Relaxed structures: F-43m AlP(100) on Fm-3m TmN(100)

4 cells of AlP(100) on 5 of TmN(100), with [01-1] along [01-3]; the film is strained by −2.3% and −2.3% in the plane and +2.2% along its normal. The learned potential PET-MAD placed the film on the substrate, for up to three pairs of terminations. DFT then relaxed up to 6 Å on each side of the interface, with the rest of the substrate held and the rest of the film rigid, and the same atoms of each slab alone.

The interface (28 Al, 50 N, 28 P and 50 Tm atoms), relaxed in r2SCAN+rVV10:
156
Lattice="3.3775 6.755 0 -6.755 3.3775 0 0 0 56" pbc="T T F"
Tm -1.689 1.687 7.252
N -3.381 3.375 7.304
N -0.003 3.375 7.304
Tm -5.066 5.064 7.252
Tm -1.689 5.064 7.252
Tm 1.689 5.064 7.252
N -3.381 6.753 7.304
N -0.003 6.753 7.304
N 3.374 6.753 7.304
Tm -1.689 8.442 7.252
N -1.692 1.689 9.654
Tm -6.754 3.377 9.673
Tm -3.376 3.377 9.673
Tm 0.001 3.377 9.673
N -5.069 5.067 9.654
N -1.692 5.067 9.654
N 1.686 5.067 9.654
Tm -3.376 6.754 9.673
Tm 0.001 6.754 9.673
N -1.692 8.444 9.654
N 0 0 12.164
Tm -1.689 1.689 12.164
N -3.377 3.377 12.164
N 0 3.378 12.164
Tm -5.066 5.066 12.164
Tm -1.689 5.066 12.164
Tm 1.689 5.066 12.164
N -3.377 6.755 12.164
N 0 6.755 12.164
Tm -1.689 8.444 12.164
Tm 0 0 14.553
N -1.689 1.689 14.553
Tm -3.377 3.377 14.553
Tm 0 3.378 14.553
N -5.066 5.066 14.553
N -1.689 5.066 14.553
N 1.689 5.066 14.553
Tm -3.377 6.755 14.553
Tm 0 6.755 14.553
N -1.689 8.444 14.553
N 0 0 16.941
Tm -1.689 1.689 16.941
N -3.377 3.377 16.941
N 0 3.378 16.941
Tm -5.066 5.066 16.941
Tm -1.689 5.066 16.941
Tm 1.689 5.066 16.941
N -3.377 6.755 16.941
N 0 6.755 16.941
Tm -1.689 8.444 16.941
Tm 0 0 19.329
N -1.689 1.689 19.329
Tm -3.377 3.377 19.329
Tm 0 3.378 19.329
N -5.066 5.066 19.329
N -1.689 5.066 19.329
N 1.689 5.066 19.329
Tm -3.377 6.755 19.329
Tm 0 6.755 19.329
N -1.689 8.444 19.329
N 0 0 21.717
Tm -1.689 1.689 21.717
N -3.377 3.377 21.717
N 0 3.378 21.717
Tm -5.066 5.066 21.717
Tm -1.689 5.066 21.717
Tm 1.689 5.066 21.717
N -3.377 6.755 21.717
N 0 6.755 21.717
Tm -1.689 8.444 21.717
Tm 0 0 24.105
N -1.689 1.689 24.105
Tm -3.377 3.377 24.105
Tm 0 3.378 24.105
N -5.066 5.066 24.105
N -1.689 5.066 24.105
N 1.689 5.066 24.105
Tm -3.377 6.755 24.105
Tm 0 6.755 24.105
N -1.689 8.444 24.105
Tm -1.697 1.709 26.469
N -3.381 3.384 26.536
N -0.039 3.401 26.5
Tm -5.058 5.049 26.478
Tm -1.69 5.084 26.506
Tm 1.687 5.061 26.488
N -0.041 6.743 26.507
N -3.35 6.765 26.522
Tm -1.697 8.427 26.515
N -3.351 10.106 26.508
N -1.669 1.614 28.669
N -5.128 5.132 28.682
N 1.673 5.061 28.735
Tm -0.037 0.068 28.848
Tm 0.016 3.299 28.854
Tm -3.374 3.38 28.898
Tm 0.114 6.739 28.881
Tm -3.518 6.775 28.933
N -1.754 5.071 29.029
N -1.626 8.454 29.008
Al -1.663 4.958 30.914
Al -1.619 8.544 30.91
P -1.54 2.734 31.609
P -4.707 4.073 31.566
P -0.079 6.473 31.731
P -3.458 7.436 31.758
Al 0.246 1.798 32.906
Al 1.696 5.292 33.031
Al -3.183 3.372 33.188
Al -1.768 6.886 33.336
P 0.935 3.518 34.424
P 2.668 6.936 34.414
P -2.488 5.106 34.623
P -0.758 8.541 34.629
Al -0.725 4.312 35.927
Al -4.178 6.052 35.925
Al 0.982 7.694 35.924
Al -2.474 9.433 35.927
P -1.599 2.65 37.328
P -4.976 4.339 37.328
P 0.09 6.028 37.328
P -3.287 7.716 37.328
Al 0.09 1.806 38.724
Al -3.287 3.494 38.724
Al 1.779 5.183 38.724
Al -1.599 6.872 38.724
P 0.935 3.494 40.119
P -2.443 5.183 40.119
P 2.623 6.872 40.119
P -0.754 8.561 40.119
Al -0.754 4.339 41.515
Al -4.132 6.027 41.515
Al 0.935 7.716 41.515
Al -2.443 9.405 41.515
P -1.599 2.65 42.91
P -4.976 4.339 42.91
P 0.09 6.028 42.91
P -3.287 7.716 42.91
Al 0.092 1.811 44.315
Al -3.285 3.498 44.292
Al 1.781 5.186 44.292
Al -1.597 6.877 44.315
P 0.943 3.514 45.695
P -2.45 5.172 45.692
P 2.616 6.861 45.692
P -0.746 8.581 45.695
Al -0.754 4.344 47.112
Al -4.129 6.032 47.114
Al 0.937 7.721 47.114
Al -2.443 9.41 47.112
P -1.341 2.528 48.555
Al -3.287 3.496 48.58
P -5.229 4.47 48.553
Al 1.78 5.184 48.58
P -0.163 6.159 48.553
P -3.029 7.594 48.555

The strained slab of F-43m AlP(100) alone (28 Al and 28 P atoms), relaxed in r2SCAN+rVV10:
56
Lattice="3.3775 6.755 0 -6.755 3.3775 0 0 0 30.24" pbc="T T F"
Al -2.511 5.189 6.516
Al -0.822 8.567 6.516
P -1.907 2.777 6.756
P -4.803 4.225 6.756
P -0.218 6.154 6.756
P -3.114 7.602 6.756
Al 0.023 1.812 7.974
Al 1.711 5.19 7.974
Al -3.355 3.5 8.495
Al -1.666 6.878 8.495
P 0.867 3.501 9.461
P 2.556 6.878 9.462
P -2.511 5.189 9.82
P -0.822 8.567 9.82
Al -0.733 4.3 11.028
Al -4.289 6.078 11.028
Al 0.956 7.678 11.028
Al -2.6 9.455 11.028
P -1.666 2.656 12.429
P -5.044 4.345 12.429
P 0.022 6.033 12.429
P -3.355 7.722 12.429
Al 0.022 1.811 13.825
Al -3.355 3.5 13.825
Al 1.711 5.189 13.825
Al -1.666 6.878 13.825
P 0.867 3.5 15.22
P -2.511 5.189 15.22
P 2.555 6.878 15.22
P -0.822 8.566 15.22
Al -0.822 4.345 16.616
Al -4.199 6.033 16.616
Al 0.867 7.722 16.616
Al -2.511 9.411 16.616
P -1.666 2.656 18.011
P -5.044 4.345 18.011
P 0.022 6.033 18.011
P -3.355 7.722 18.011
Al 0.024 1.817 19.416
Al -3.353 3.503 19.393
Al 1.713 5.192 19.393
Al -1.664 6.883 19.416
P 0.875 3.52 20.796
P -2.518 5.178 20.793
P 2.548 6.866 20.793
P -0.813 8.586 20.796
Al -0.822 4.349 22.213
Al -4.197 6.038 22.215
Al 0.869 7.726 22.215
Al -2.511 9.416 22.213
P -1.408 2.534 23.656
Al -3.354 3.501 23.681
P -5.297 4.476 23.654
Al 1.712 5.19 23.681
P -0.231 6.165 23.654
P -3.097 7.6 23.656

The interface (28 Al, 50 N, 28 P and 50 Tm atoms), relaxed in r2SCAN+rVV10:
156
Lattice="3.3775 6.755 0 -6.755 3.3775 0 0 0 57.6" pbc="T T F"
Tm -1.689 1.687 6.615
Tm -5.066 5.064 6.615
Tm -1.689 5.064 6.615
Tm 1.689 5.064 6.615
Tm -1.689 8.442 6.615
N -3.381 3.375 6.668
N -0.003 3.375 6.668
N -3.381 6.753 6.668
N -0.003 6.753 6.668
N 3.374 6.753 6.668
N -1.692 1.689 9.018
Tm -6.754 3.377 9.037
Tm -3.376 3.377 9.037
Tm 0.001 3.377 9.037
N -5.069 5.067 9.018
N -1.692 5.067 9.018
N 1.686 5.067 9.018
Tm -3.376 6.754 9.037
Tm 0.001 6.754 9.037
N -1.692 8.444 9.018
N 0 0 11.528
Tm -1.689 1.689 11.528
N -3.377 3.377 11.528
N 0 3.378 11.528
Tm -5.066 5.066 11.528
Tm -1.689 5.066 11.528
Tm 1.689 5.066 11.528
N -3.377 6.755 11.528
N 0 6.755 11.528
Tm -1.689 8.444 11.528
Tm 0 0 13.916
N -1.689 1.689 13.916
Tm -3.377 3.377 13.916
Tm 0 3.378 13.916
N -5.066 5.066 13.916
N -1.689 5.066 13.916
N 1.689 5.066 13.916
Tm -3.377 6.755 13.916
Tm 0 6.755 13.916
N -1.689 8.444 13.916
N 0 0 16.305
Tm -1.689 1.689 16.305
N -3.377 3.377 16.305
N 0 3.378 16.305
Tm -5.066 5.066 16.305
Tm -1.689 5.066 16.305
Tm 1.689 5.066 16.305
N -3.377 6.755 16.305
N 0 6.755 16.305
Tm -1.689 8.444 16.305
Tm 0 0 18.693
N -1.689 1.689 18.693
Tm -3.377 3.377 18.693
Tm 0 3.378 18.693
N -5.066 5.066 18.693
N -1.689 5.066 18.693
N 1.689 5.066 18.693
Tm -3.377 6.755 18.693
Tm 0 6.755 18.693
N -1.689 8.444 18.693
N 0 0 21.081
Tm -1.689 1.689 21.081
N -3.377 3.377 21.081
N 0 3.378 21.081
Tm -5.066 5.066 21.081
Tm -1.689 5.066 21.081
Tm 1.689 5.066 21.081
N -3.377 6.755 21.081
N 0 6.755 21.081
Tm -1.689 8.444 21.081
Tm 0 0 23.469
N -1.689 1.689 23.469
Tm -3.377 3.377 23.469
Tm 0 3.378 23.469
N -5.066 5.066 23.469
N -1.689 5.066 23.469
N 1.689 5.066 23.469
Tm -3.377 6.755 23.469
Tm 0 6.755 23.469
N -1.689 8.444 23.469
Tm -5.06 5.069 25.84
Tm 1.702 5.066 25.846
N -3.369 6.747 25.846
Tm -1.688 1.684 25.858
N -3.361 3.362 25.888
N -0.007 3.356 25.869
Tm -1.699 5.049 25.858
N 3.359 6.744 25.871
N 0.017 6.769 25.887
Tm -1.666 8.434 25.855
N -5.127 5.01 28.051
N -1.619 5.04 28.107
N 1.691 5.019 28.129
N -1.698 1.669 28.238
Tm 0.064 3.398 28.198
Tm -0.043 6.682 28.227
Tm -3.359 6.783 28.224
N -1.693 8.437 28.154
Tm -3.316 10.06 28.2
Tm -3.434 3.463 28.283
P -1.596 1.534 29.991
P -3.772 5.32 30.559
Al -0.667 0.349 31.923
Al -2.936 1.51 31.938
Al -2.195 5.179 32.151
Al -4.859 6.423 32.151
P 2.457 5.057 33.145
P -0.883 6.753 33.193
P 0.684 1.572 33.399
P -2.611 3.301 33.395
Al 0.761 5.828 34.624
Al -2.618 7.569 34.605
Al -4.325 4.147 34.738
Al -0.943 2.47 34.793
P -0.072 4.189 36.107
P -3.455 5.882 36.07
P 1.577 7.491 36.102
P -1.792 9.198 36.097
Al 1.598 3.313 37.497
Al -1.78 5.002 37.497
Al 3.286 6.69 37.497
Al -0.091 8.379 37.497
P 0.753 1.624 38.893
P -2.624 3.313 38.893
P 2.442 5.002 38.893
P -0.936 6.69 38.893
Al -0.936 2.468 40.289
Al -4.313 4.157 40.289
Al 0.753 5.846 40.289
Al -2.624 7.535 40.289
P -0.091 4.157 41.684
P -3.469 5.846 41.684
P 1.598 7.535 41.684
P -1.78 9.223 41.684
Al 1.598 3.313 43.08
Al -1.78 5.002 43.08
Al 3.286 6.69 43.08
Al -0.091 8.379 43.08
P 0.749 1.626 44.484
P -2.626 3.313 44.455
P 2.44 5.002 44.455
P -0.94 6.692 44.484
Al -0.959 2.485 45.863
Al -4.291 4.15 45.856
Al 0.775 5.839 45.856
Al -2.648 7.552 45.863
P -0.091 4.165 47.267
P -3.467 5.845 47.266
P 1.599 7.534 47.266
P -1.779 9.231 47.267
Al 0.12 0.358 48.586
Al 1.395 2.906 48.579
Al -1.569 5.424 48.586
Al -0.294 7.972 48.579
P 0.709 1.659 50.288
P -0.979 6.725 50.288

The strained slab of F-43m AlP(100) alone (28 Al and 28 P atoms), relaxed in r2SCAN+rVV10:
56
Lattice="3.3775 6.755 0 -6.755 3.3775 0 0 0 33.6" pbc="T T F"
P -3.295 5.4 6.777
P 1.772 7.088 6.778
Al -2.016 4.768 8.463
Al -4.567 6.043 8.464
Al 3.05 6.456 8.463
Al 0.499 7.732 8.464
P -2.447 2.872 9.795
P -5.826 4.562 9.795
P -0.759 6.25 9.795
P -4.136 7.939 9.795
Al -0.751 2.044 11.212
Al -4.145 3.7 11.211
Al 0.921 5.389 11.211
Al -2.44 7.11 11.212
P 0.085 3.717 12.618
P -3.293 5.405 12.602
P 1.773 7.094 12.602
P -1.604 8.783 12.618
Al -1.604 4.56 14.008
Al -4.982 6.249 14.008
Al 0.085 7.938 14.008
Al -3.293 9.627 14.008
P -2.449 2.872 15.404
P -5.826 4.56 15.404
P -0.76 6.249 15.404
P -4.137 7.938 15.404
Al -0.76 2.027 16.8
Al -4.137 3.716 16.8
Al 0.929 5.405 16.8
Al -2.449 7.093 16.8
P 0.085 3.716 18.195
P -3.293 5.405 18.195
P 1.773 7.093 18.195
P -1.604 8.782 18.195
Al -1.604 4.56 19.591
Al -4.982 6.249 19.591
Al 0.085 7.938 19.591
Al -3.293 9.627 19.591
P -2.45 2.872 20.966
P -5.83 4.562 20.995
P -0.764 6.251 20.995
P -4.139 7.938 20.966
Al -0.783 2.044 22.374
Al -4.115 3.709 22.367
Al 0.951 5.398 22.367
Al -2.472 7.11 22.374
P 0.085 3.724 23.779
P -3.291 5.404 23.777
P 1.775 7.093 23.777
P -1.604 8.79 23.779
Al -6.459 3.294 25.097
Al -1.393 4.983 25.097
Al -5.185 5.843 25.09
Al -0.118 7.531 25.09
P -5.87 4.595 26.799
P -0.804 6.284 26.799
